Relaxed structures: ZrO

In ZrO, every O atom was replaced by C, N or S. Each began in the structure of ZrO, and the atoms and the lattice relaxed within its symmetry.

ZrO (P-62m), relaxed in OFR2 (VASP):
{"group": "P-62m", "cell": {"a": 5.266, "c": 3.176}, "sites": [["O", "3f", 0, 0.4058, 0], ["Zr", "1a", 0, 0, 0], ["Zr", "2d", "1/3", "2/3", 0.5]]}

ZrC (P6/mmm), unstable to distortion according to a learned potential, relaxed in OFR2 (VASP):
{"group": "P6/mmm", "cell": {"a": 5.208, "c": 3.454}, "sites": [["C", "3f", 0, 0.5, 0], ["Zr", "1a", 0, 0, 0], ["Zr", "2d", "1/3", "2/3", 0.5]]}

ZrC (P6/mmm), unstable to distortion according to a learned potential, relaxed in HSE06 (our DFT code):
{"group": "P6/mmm", "cell": {"a": 5.176, "c": 3.467}, "sites": [["C", "3f", 0, 0.5, 0], ["Zr", "1a", 0, 0, 0], ["Zr", "2d", "1/3", "2/3", 0.5]]}

ZrN (P-62m), relaxed in OFR2 (VASP):
{"group": "P-62m", "cell": {"a": 5.455, "c": 3.038}, "sites": [["N", "3f", 0, 0.4014, 0], ["Zr", "1a", 0, 0, 0], ["Zr", "2d", "1/3", "2/3", 0.5]]}

ZrS (P-62m), relaxed in LDA (VASP):
{"group": "P-62m", "cell": {"a": 6.235, "c": 3.368}, "sites": [["S", "3f", 0, 0.3915, 0], ["Zr", "1a", 0, 0, 0], ["Zr", "2d", "1/3", "2/3", 0.5]]}

ZrS (P-62m), relaxed in OFR2 (VASP):
{"group": "P-62m", "cell": {"a": 6.3, "c": 3.401}, "sites": [["S", "3f", 0, 0.3906, 0], ["Zr", "1a", 0, 0, 0], ["Zr", "2d", "1/3", "2/3", 0.5]]}

ZrS (P-62m), relaxed in HSE06 (our DFT code):
{"group": "P-62m", "cell": {"a": 6.298, "c": 3.406}, "sites": [["S", "3f", 0, 0.3907, 0], ["Zr", "1a", 0, 0, 0], ["Zr", "2d", "1/3", "2/3", 0.5]]}

ZrS (P-62m), relaxed in BLYP (SIESTA):
{"group": "P-62m", "cell": {"a": 6.482, "c": 3.472}, "sites": [["S", "3f", 0, 0.3872, 0], ["Zr", "1a", 0, 0, 0], ["Zr", "2d", "1/3", "2/3", 0.5]]}

ZrC (P6/mmm), held on the lattice of ZrO, relaxed in r2SCAN (our DFT code):
{"group": "P6/mmm", "cell": {"a": 5.283, "c": 3.194}, "sites": [["C", "3f", 0, 0.5, 0], ["Zr", "1a", 0, 0, 0], ["Zr", "2d", "1/3", "2/3", 0.5]]}

ZrC (P6/mmm), held on the lattice of ZrO, relaxed in PBEsol (our DFT code):
{"group": "P6/mmm", "cell": {"a": 5.25, "c": 3.163}, "sites": [["C", "3f", 0, 0.5, 0], ["Zr", "1a", 0, 0, 0], ["Zr", "2d", "1/3", "2/3", 0.5]]}

ZrC (P6/mmm), held on the lattice of ZrO, relaxed in LDA (VASP):
{"group": "P6/mmm", "cell": {"a": 5.223, "c": 3.138}, "sites": [["C", "3f", 0, 0.5, 0], ["Zr", "1a", 0, 0, 0], ["Zr", "2d", "1/3", "2/3", 0.5]]}

ZrC (P6/mmm), held on the lattice of ZrO, relaxed in OFR2 (VASP):
{"group": "P6/mmm", "cell": {"a": 5.265, "c": 3.176}, "sites": [["C", "3f", 0, 0.5, 0], ["Zr", "1a", 0, 0, 0], ["Zr", "2d", "1/3", "2/3", 0.5]]}

ZrC (P6/mmm), held on the lattice of ZrO, relaxed in HSE06 (our DFT code):
{"group": "P6/mmm", "cell": {"a": 5.261, "c": 3.177}, "sites": [["C", "3f", 0, 0.5, 0], ["Zr", "1a", 0, 0, 0], ["Zr", "2d", "1/3", "2/3", 0.5]]}
